Relaxed structures from a DFT study of H2O adsorbed on Ge(111), with one Cl on each top Ge atom

They can include metastable forms and reference structures, such as a clean host or a free molecule. Learned potentials proposed many of the starting structures, and made any amorphous part.

A slab (Cl9Ge54H11O), relaxed in r2SCAN+rVV10 with the first 27 atoms held:
75
Lattice="11.9997 0 0 -5.9999 10.3921 0 0 0 28" pbc="T T F"
H 0 0 5
H 4 0 5
H 8 0 5
H -2 3.464 5
H 2 3.464 5
H 6 3.464 5
H -4 6.928 5
H 0 6.928 5
H 4 6.928 5
Ge 0 0 6.541
Ge 4 0 6.541
Ge 8 0 6.541
Ge -2 3.464 6.541
Ge 2 3.464 6.541
Ge 6 3.464 6.541
Ge -4 6.928 6.541
Ge 0 6.928 6.541
Ge 4 6.928 6.541
Ge 0 2.309 7.357
Ge 4 2.309 7.357
Ge 8 2.309 7.357
Ge -2 5.773 7.357
Ge 2 5.773 7.357
Ge 6 5.773 7.357
Ge -4 9.237 7.357
Ge 0 9.237 7.357
Ge 4 9.237 7.357
Ge 0.003 2.307 9.793
Ge 4.003 2.307 9.793
Ge 8.003 2.307 9.793
Ge -1.997 5.772 9.793
Ge 2.003 5.771 9.793
Ge 6.004 5.771 9.793
Ge -3.996 9.236 9.793
Ge 0.002 9.236 9.793
Ge 4.003 9.236 9.793
Ge 2.004 1.152 10.615
Ge 6.005 1.152 10.614
Ge 10.004 1.152 10.614
Ge 0.004 4.615 10.612
Ge 4.005 4.616 10.612
Ge 8.005 4.615 10.614
Ge -1.995 8.08 10.615
Ge 2.005 8.08 10.612
Ge 6.005 8.08 10.612
Ge 2.006 1.151 13.064
Ge 6.005 1.151 13.063
Ge 10.006 1.152 13.063
Ge 0.005 4.614 13.058
Ge 4.005 4.611 13.06
Ge 8.007 4.614 13.063
Ge -1.994 8.079 13.063
Ge 2.002 8.08 13.06
Ge 6.008 8.08 13.06
Ge -1.992 3.46 13.843
Ge 2.005 3.46 13.84
Ge 6.008 3.459 13.841
Ge -3.992 6.922 13.84
Ge 0.006 6.921 13.84
Ge 4.006 6.923 13.826
Ge -5.993 10.388 13.84
Ge -1.993 10.387 13.842
Ge 2.007 10.388 13.84
Cl -1.979 3.462 15.994
Cl 2.007 3.477 15.994
Cl 6.007 3.459 15.995
Cl -3.986 6.921 15.994
Cl 0.027 6.906 15.993
Cl 4.031 6.932 15.991
Cl -5.986 10.387 15.994
Cl -1.987 10.385 15.995
Cl 2.011 10.379 15.994
H 2.121 5.829 17.626
O 1.839 5.663 18.531
H 2.513 6.084 19.071

A slab (Cl9Ge54H11O), relaxed in r2SCAN+rVV10 with the first 27 atoms held:
75
Lattice="11.9997 0 0 -5.9999 10.3921 0 0 0 28" pbc="T T F"
H 0 0 5
H 4 0 5
H 8 0 5
H -2 3.464 5
H 2 3.464 5
H 6 3.464 5
H -4 6.928 5
H 0 6.928 5
H 4 6.928 5
Ge 0 0 6.541
Ge 4 0 6.541
Ge 8 0 6.541
Ge -2 3.464 6.541
Ge 2 3.464 6.541
Ge 6 3.464 6.541
Ge -4 6.928 6.541
Ge 0 6.928 6.541
Ge 4 6.928 6.541
Ge 0 2.309 7.357
Ge 4 2.309 7.357
Ge 8 2.309 7.357
Ge -2 5.773 7.357
Ge 2 5.773 7.357
Ge 6 5.773 7.357
Ge -4 9.237 7.357
Ge 0 9.237 7.357
Ge 4 9.237 7.357
Ge 0.003 2.307 9.793
Ge 4.003 2.307 9.793
Ge 8.003 2.307 9.793
Ge -1.997 5.771 9.793
Ge 2.002 5.771 9.793
Ge 6.002 5.771 9.793
Ge -3.997 9.236 9.793
Ge 0.003 9.235 9.793
Ge 4.002 9.236 9.793
Ge 2.004 1.152 10.615
Ge 6.004 1.151 10.613
Ge 10.005 1.152 10.615
Ge 0.004 4.615 10.615
Ge 4.004 4.616 10.612
Ge 8.004 4.615 10.612
Ge -1.995 8.08 10.614
Ge 2.005 8.079 10.615
Ge 6.004 8.08 10.611
Ge 6.007 1.147 13.061
Ge 10.007 1.15 13.063
Ge 2.006 1.151 13.064
Ge 0.007 4.615 13.063
Ge 4.004 4.615 13.06
Ge 8.008 4.615 13.061
Ge -1.991 8.079 13.063
Ge 2.007 8.078 13.064
Ge 6.006 8.081 13.058
Ge -1.992 3.459 13.839
Ge 2.008 3.459 13.843
Ge 6.007 3.458 13.83
Ge -3.993 6.925 13.834
Ge 0.009 6.923 13.842
Ge 4.01 6.923 13.838
Ge -5.992 10.387 13.843
Ge -1.993 10.387 13.842
Ge 2.009 10.387 13.842
Cl 5.997 3.447 15.992
Cl -1.993 3.458 15.995
Cl 2.018 3.461 15.995
Cl 0.013 6.919 15.996
Cl 4.019 6.918 15.993
Cl 7.995 6.925 15.991
Cl -5.989 10.376 15.995
Cl -1.988 10.383 15.995
Cl 2.013 10.383 15.995
H 5.988 5.74 17.585
O 5.927 5.897 18.532
H 6.53 5.257 18.918

A slab (Cl9Ge54H11O), relaxed in r2SCAN+rVV10 with the first 27 atoms held:
75
Lattice="11.9997 0 0 -5.9999 10.3921 0 0 0 28" pbc="T T F"
H 0 0 5
H 4 0 5
H 8 0 5
H -2 3.464 5
H 2 3.464 5
H 6 3.464 5
H -4 6.928 5
H 0 6.928 5
H 4 6.928 5
Ge 0 0 6.541
Ge 4 0 6.541
Ge 8 0 6.541
Ge -2 3.464 6.541
Ge 2 3.464 6.541
Ge 6 3.464 6.541
Ge -4 6.928 6.541
Ge 0 6.928 6.541
Ge 4 6.928 6.541
Ge 0 2.309 7.357
Ge 4 2.309 7.357
Ge 8 2.309 7.357
Ge -2 5.773 7.357
Ge 2 5.773 7.357
Ge 6 5.773 7.357
Ge -4 9.237 7.357
Ge 0 9.237 7.357
Ge 4 9.237 7.357
Ge 0.003 2.307 9.793
Ge 4.003 2.307 9.793
Ge 8.003 2.307 9.793
Ge -1.997 5.771 9.793
Ge 2.003 5.772 9.793
Ge 6.003 5.771 9.793
Ge -3.996 9.236 9.793
Ge 0.004 9.236 9.793
Ge 4.003 9.236 9.793
Ge 2.005 1.152 10.614
Ge 6.004 1.152 10.616
Ge 10.005 1.152 10.615
Ge 0.005 4.616 10.614
Ge 4.004 4.616 10.614
Ge 8.005 4.615 10.613
Ge -1.995 8.08 10.613
Ge 2.005 8.08 10.614
Ge 6.005 8.08 10.611
Ge 2.005 1.151 13.062
Ge 6.006 1.15 13.065
Ge 10.005 1.151 13.063
Ge 0.006 4.615 13.062
Ge 4.005 4.615 13.063
Ge 8.005 4.612 13.061
Ge -1.992 8.081 13.061
Ge 2.006 8.08 13.062
Ge 6.001 8.082 13.058
Ge -1.992 3.459 13.84
Ge 2.007 3.459 13.841
Ge 6.006 3.46 13.84
Ge -3.995 6.925 13.826
Ge 0.008 6.923 13.84
Ge 4.006 6.923 13.841
Ge -5.993 10.388 13.841
Ge -1.994 10.389 13.841
Ge 2.008 10.387 13.844
Cl -1.987 3.455 15.994
Cl 2.012 3.458 15.994
Cl 6.011 3.463 15.995
Cl -3.969 6.915 15.992
Cl 0.015 6.922 15.994
Cl 4.029 6.94 15.995
Cl -1.994 10.383 15.995
Cl 2.018 10.382 15.996
Cl 6.011 10.369 15.995
H 6.151 8.023 17.618
O 5.856 8.223 18.512
H 6.419 7.687 19.075

A slab (Cl9Ge54H11O), relaxed in r2SCAN+rVV10 with the first 27 atoms held:
75
Lattice="11.9997 0 0 -5.9999 10.3921 0 0 0 28" pbc="T T F"
H 0 0 5
H 4 0 5
H 8 0 5
H -2 3.464 5
H 2 3.464 5
H 6 3.464 5
H -4 6.928 5
H 0 6.928 5
H 4 6.928 5
Ge 0 0 6.541
Ge 4 0 6.541
Ge 8 0 6.541
Ge -2 3.464 6.541
Ge 2 3.464 6.541
Ge 6 3.464 6.541
Ge -4 6.928 6.541
Ge 0 6.928 6.541
Ge 4 6.928 6.541
Ge 0 2.309 7.357
Ge 4 2.309 7.357
Ge 8 2.309 7.357
Ge -2 5.773 7.357
Ge 2 5.773 7.357
Ge 6 5.773 7.357
Ge -4 9.237 7.357
Ge 0 9.237 7.357
Ge 4 9.237 7.357
Ge 0.003 2.307 9.793
Ge 4.003 2.307 9.794
Ge 8.003 2.307 9.793
Ge -1.997 5.771 9.793
Ge 2.003 5.771 9.793
Ge 6.003 5.771 9.793
Ge -3.996 9.236 9.793
Ge 0.003 9.236 9.793
Ge 4.003 9.236 9.793
Ge 2.004 1.152 10.615
Ge 6.005 1.152 10.616
Ge 10.005 1.152 10.615
Ge 0.005 4.616 10.614
Ge 4.004 4.616 10.613
Ge 8.005 4.616 10.613
Ge -1.995 8.08 10.613
Ge 2.004 8.08 10.613
Ge 6.005 8.08 10.611
Ge 6.006 1.149 13.065
Ge 2.006 1.15 13.063
Ge 10.006 1.15 13.063
Ge 0.006 4.615 13.062
Ge 4.005 4.613 13.062
Ge 8.007 4.613 13.062
Ge -1.992 8.081 13.061
Ge 2.004 8.081 13.061
Ge 6.006 8.081 13.058
Ge -1.991 3.459 13.841
Ge 2.007 3.459 13.841
Ge 6.007 3.459 13.84
Ge -3.992 6.924 13.831
Ge 0.008 6.923 13.84
Ge 4.007 6.924 13.832
Ge -5.992 10.388 13.843
Ge -1.993 10.388 13.844
Ge 2.009 10.388 13.844
Cl -1.987 3.457 15.995
Cl 2.011 3.457 15.995
Cl 6.012 3.464 15.995
Cl -3.979 6.931 15.992
Cl 0.013 6.922 15.994
Cl 4.007 6.933 15.992
Cl -5.988 10.372 15.996
Cl -1.994 10.382 15.996
Cl 2.018 10.382 15.996
H 6.027 7.994 17.593
O 6.001 8.231 18.525
H 6.034 7.388 18.985

A slab (Cl9Ge54H11O), relaxed in r2SCAN+rVV10 with the first 27 atoms held:
75
Lattice="11.9997 0 0 -5.9999 10.3921 0 0 0 28" pbc="T T F"
H 0 0 5
H 4 0 5
H 8 0 5
H -2 3.464 5
H 2 3.464 5
H 6 3.464 5
H -4 6.928 5
H 0 6.928 5
H 4 6.928 5
Ge 0 0 6.541
Ge 4 0 6.541
Ge 8 0 6.541
Ge -2 3.464 6.541
Ge 2 3.464 6.541
Ge 6 3.464 6.541
Ge -4 6.928 6.541
Ge 0 6.928 6.541
Ge 4 6.928 6.541
Ge 0 2.309 7.357
Ge 4 2.309 7.357
Ge 8 2.309 7.357
Ge -2 5.773 7.357
Ge 2 5.773 7.357
Ge 6 5.773 7.357
Ge -4 9.237 7.357
Ge 0 9.237 7.357
Ge 4 9.237 7.357
Ge 0.003 2.307 9.791
Ge 3.996 2.32 9.796
Ge 8.009 2.32 9.796
Ge -2.001 5.768 9.796
Ge 2.006 5.768 9.795
Ge 6.003 5.77 9.806
Ge -4.005 9.232 9.797
Ge 0.003 9.236 9.765
Ge 4.011 9.232 9.797
Ge 6.005 1.147 10.561
Ge 2.002 1.151 10.612
Ge 10.006 1.151 10.612
Ge 0.004 4.614 10.612
Ge -1.987 8.086 10.579
Ge 1.996 8.086 10.579
Ge 4.006 4.625 10.656
Ge 8.002 4.624 10.657
Ge 6.005 8.07 10.654
Ge 6.004 1.109 12.984
Ge -1.996 8.069 13.007
Ge 2.003 8.071 13.007
Ge 2.008 1.144 13.06
Ge 10.004 1.143 13.06
Ge 0.006 4.616 13.059
Ge 4.006 4.616 13.13
Ge 8.005 4.614 13.13
Ge 6.006 8.061 13.126
Ge -1.982 3.448 13.846
Ge 1.998 3.449 13.846
Ge 6.007 3.381 13.808
Ge 0.006 6.931 13.809
Ge -5.992 10.384 13.84
Ge -1.987 10.37 13.806
Ge 2.001 10.373 13.806
Ge -3.954 6.939 13.891
Ge 3.966 6.943 13.888
O 6.01 5.888 15.559
Cl 4.045 0.04 15.96
Cl 7.974 0.041 15.959
Cl 6.015 2.968 15.963
Cl -1.975 3.449 16.005
Cl 2.001 3.452 16.006
Cl 0.011 6.914 15.963
Cl -3.457 7.274 15.981
Cl 3.481 7.284 15.98
Cl -5.987 10.372 16.003
H 6.02 5.081 16.098
H 5.997 6.615 16.192
